Relaxed surfaces of Ni12Zn3GaN3 (R-3m)

Miller indices refer to the conventional cell with roughly a = 10.4 Å, c = 6.4 Å. A slab's termination, or an adsorbate's site, needn't be the most stable one. Unless it was free, the lattice is the bulk crystal's, which may come from another functional.

A (02-21) slab (2 Ga, 6 N, 24 Ni and 6 Zn atoms), relaxed in RPBE with the first 19 atoms held:
38
Lattice="7.5126 0 0 0.0481 7.5125 0 0 0 19.6699" pbc="T T F"
Ni 0.096 7.464 8.836
Zn 1.926 1.842 8.88
Zn 5.683 1.842 8.88
Ni 0.069 3.729 8.88
Ni 3.805 3.732 8.924
Ga 1.95 5.598 8.88
Zn 5.707 5.598 8.88
Ni 3.832 7.467 8.88
Ni 1.97 3.744 10.746
Ni 0.069 5.61 10.749
Ni 3.805 5.566 10.746
Ni 1.95 7.479 10.749
Ni 0.027 1.854 10.767
Ni 3.804 1.898 10.77
N 0.048 3.732 10.758
Ni 5.639 3.72 10.77
N 0.072 7.488 10.758
N 3.829 7.488 10.758
Ni 5.707 7.497 10.767
N 0.059 3.701 6.901
N 3.859 7.477 6.901
N 3.825 3.711 6.968
Ni 0.054 1.826 7.135
Ni 3.814 1.835 7.083
Ni 1.939 3.735 7.091
Ni 5.701 3.71 7.083
Ni 0.09 5.59 7.143
Ni 3.813 5.597 7.091
Ni 1.97 7.458 7.143
Ni 5.735 7.47 7.135
Ni 3.818 3.718 12.434
Ni 3.825 0.026 12.599
Ni 7.463 0.05 12.615
Ni 7.51 3.688 12.599
Zn 1.953 1.907 12.671
Ga 5.605 1.919 12.745
Zn 1.985 5.563 12.675
Zn 5.641 5.572 12.671

A (02-21) slab (2 Ga, 6 N, 24 Ni and 6 Zn atoms), relaxed in RPBE with the first 19 atoms held:
38
Lattice="7.5126 0 0 0.0481 7.5125 0 0 0 19.6699" pbc="T T F"
N 0.059 3.701 5.651
N 3.825 3.711 5.718
N 3.859 7.477 5.651
Ni 3.814 1.835 5.833
Ni 1.939 3.735 5.841
Ni 5.701 3.71 5.833
Ni 3.813 5.597 5.841
Ni 0.054 1.826 5.885
Ni 0.09 5.59 5.893
Ni 1.97 7.458 5.893
Ni 5.735 7.47 5.885
Zn 1.926 1.842 7.63
Zn 5.683 1.842 7.63
Ni 0.069 3.729 7.63
Ga 1.95 5.598 7.63
Zn 5.707 5.598 7.63
Ni 0.096 7.464 7.586
Ni 3.832 7.467 7.63
Ni 3.805 3.732 7.674
Ni 0.055 1.862 9.427
Ni 5.699 7.47 9.427
Ni 3.791 1.896 9.484
N 0.032 3.734 9.532
Ni 5.64 3.734 9.484
Ni 1.955 3.756 9.485
Ni 3.793 5.581 9.485
N 0.063 7.498 9.544
N 3.827 7.505 9.532
Ni 0.087 5.611 9.601
Ni 1.949 7.461 9.601
Ni 3.818 3.719 11.155
Ni 3.915 0.045 11.361
Ni 7.319 0.195 11.375
Zn 1.965 1.913 11.424
Ni 7.49 3.598 11.361
Zn 2.018 5.529 11.423
Zn 5.636 5.56 11.424
Ga 5.559 1.966 11.537

A (02-21) slab (2 Ga, 6 N, 24 Ni and 6 Zn atoms), relaxed in RPBE with the first 19 atoms held:
38
Lattice="7.5126 0 0 0.0481 7.5125 0 0 0 19.6699" pbc="T T F"
Zn 1.953 1.907 5.749
Ga 5.605 1.919 5.675
Zn 1.985 5.563 5.745
Zn 5.641 5.572 5.749
Ni 3.825 0.026 5.821
Ni 7.463 0.05 5.805
Ni 7.51 3.688 5.821
Ni 3.818 3.718 5.986
Ni 0.027 1.854 7.653
Ni 3.804 1.898 7.65
N 0.048 3.732 7.662
Ni 1.97 3.744 7.674
Ni 5.639 3.72 7.65
Ni 0.069 5.61 7.671
Ni 3.805 5.566 7.674
N 0.072 7.488 7.662
Ni 1.95 7.479 7.671
N 3.829 7.488 7.662
Ni 5.707 7.497 7.653
Zn 5.674 1.851 9.544
Ni 0.091 3.735 9.54
Ni 3.806 3.73 9.504
Ni 3.825 7.446 9.54
Zn 1.937 1.849 9.55
Ga 1.955 5.593 9.578
Zn 5.699 5.587 9.55
Ni 0.094 7.466 9.587
Ni 0.052 1.826 11.283
Ni 3.816 1.833 11.343
Ni 1.941 3.73 11.346
Ni 5.704 3.708 11.343
Ni 0.084 5.59 11.284
Ni 3.819 5.596 11.346
Ni 1.971 7.464 11.284
Ni 5.734 7.472 11.283
N 0.059 3.7 11.523
N 3.827 3.709 11.464
N 3.861 7.477 11.523

A (02-21) slab with N added as an adsorbate (2 Ga, 7 N, 24 Ni and 6 Zn atoms), relaxed in RPBE with the first 19 atoms held:
39
Lattice="7.5126 0 0 0.0481 7.5125 0 0 0 19.6699" pbc="T T F"
Zn 1.953 1.907 5.749
Ga 5.605 1.919 5.675
Zn 1.985 5.563 5.745
Zn 5.641 5.572 5.749
Ni 3.825 0.026 5.821
Ni 7.463 0.05 5.805
Ni 7.51 3.688 5.821
Ni 3.818 3.718 5.986
Ni 0.027 1.854 7.653
Ni 3.804 1.898 7.65
N 0.048 3.732 7.662
Ni 1.97 3.744 7.674
Ni 5.639 3.72 7.65
Ni 0.069 5.61 7.671
Ni 3.805 5.566 7.674
N 0.072 7.488 7.662
Ni 1.95 7.479 7.671
N 3.829 7.488 7.662
Ni 5.707 7.497 7.653
Zn 5.659 1.865 9.508
Ni 3.811 3.726 9.514
Ga 1.995 5.553 9.529
Zn 1.946 1.873 9.57
Ni 0.081 3.762 9.56
Zn 5.676 5.579 9.571
Ni 0.148 7.411 9.571
Ni 3.799 7.455 9.56
Ni 5.675 0.038 11.38
Ni 3.878 1.837 11.36
Ni 7.489 1.838 11.379
Ni 5.699 3.645 11.361
Ni 1.945 3.785 11.363
Ni 0.148 5.593 11.368
Ni 3.764 5.592 11.363
Ni 1.967 7.4 11.368
N 0.06 3.712 11.544
N 3.827 3.709 11.462
N 0.085 7.476 11.525
N 3.849 7.477 11.544

A (02-21) slab with O added as an adsorbate (2 Ga, 6 N, 24 Ni, 1 O and 6 Zn atoms), relaxed in RPBE with the first 19 atoms held:
39
Lattice="7.5126 0 0 0.0481 7.5125 0 0 0 19.6699" pbc="T T F"
N 0.059 3.701 5.651
N 3.825 3.711 5.718
N 3.859 7.477 5.651
Ni 3.814 1.835 5.833
Ni 1.939 3.735 5.841
Ni 5.701 3.71 5.833
Ni 3.813 5.597 5.841
Ni 0.054 1.826 5.885
Ni 0.09 5.59 5.893
Ni 1.97 7.458 5.893
Ni 5.735 7.47 5.885
Zn 1.926 1.842 7.63
Zn 5.683 1.842 7.63
Ni 0.069 3.729 7.63
Ga 1.95 5.598 7.63
Zn 5.707 5.598 7.63
Ni 0.096 7.464 7.586
Ni 3.832 7.467 7.63
Ni 3.805 3.732 7.674
Ni 0.094 5.591 9.306
Ni 3.802 1.89 9.399
Ni 5.671 3.703 9.442
Ni 1.901 0.003 9.546
N 0.043 3.69 9.548
Ni 1.947 3.711 9.481
Ni 3.757 5.577 9.492
N 3.83 7.504 9.515
Ni 5.712 7.471 9.468
N 0.068 7.487 9.574
Ni 7.522 1.837 9.928
Ni 3.858 3.639 11.1
Ni 3.889 0.139 11.343
Zn 2.055 1.952 11.421
Ni 7.535 4.061 11.368
Ni 7.478 7.027 11.391
Ga 5.591 1.963 11.529
Zn 5.391 5.542 11.47
Zn 2.319 5.549 11.67
O 0.499 5.558 12.466

A (02-21) slab with O added as an adsorbate (2 Ga, 6 N, 24 Ni, 1 O and 6 Zn atoms), relaxed in RPBE with the first 19 atoms held:
39
Lattice="7.5126 0 0 0.0481 7.5125 0 0 0 19.6699" pbc="T T F"
Zn 1.953 1.907 5.749
Ga 5.605 1.919 5.675
Zn 1.985 5.563 5.745
Zn 5.641 5.572 5.749
Ni 3.825 0.026 5.821
Ni 7.463 0.05 5.805
Ni 7.51 3.688 5.821
Ni 3.818 3.718 5.986
Ni 0.027 1.854 7.653
Ni 3.804 1.898 7.65
N 0.048 3.732 7.662
Ni 1.97 3.744 7.674
Ni 5.639 3.72 7.65
Ni 0.069 5.61 7.671
Ni 3.805 5.566 7.674
N 0.072 7.488 7.662
Ni 1.95 7.479 7.671
N 3.829 7.488 7.662
Ni 5.707 7.497 7.653
Zn 5.669 1.856 9.534
Ni 3.806 3.731 9.51
Ni 0.095 7.465 9.522
Zn 1.938 1.858 9.553
Ni 0.087 3.748 9.559
Ga 1.967 5.582 9.553
Zn 5.69 5.586 9.553
Ni 3.812 7.45 9.559
Ni 0.096 5.596 11.349
Ni 1.964 7.452 11.349
Ni 0.042 1.838 11.351
Ni 3.831 1.836 11.352
Ni 1.941 3.75 11.351
Ni 5.7 3.693 11.352
Ni 3.799 5.596 11.351
Ni 5.722 7.483 11.351
N 0.058 3.71 11.524
N 3.825 3.711 11.457
N 3.85 7.478 11.524
O 0.083 7.477 11.973
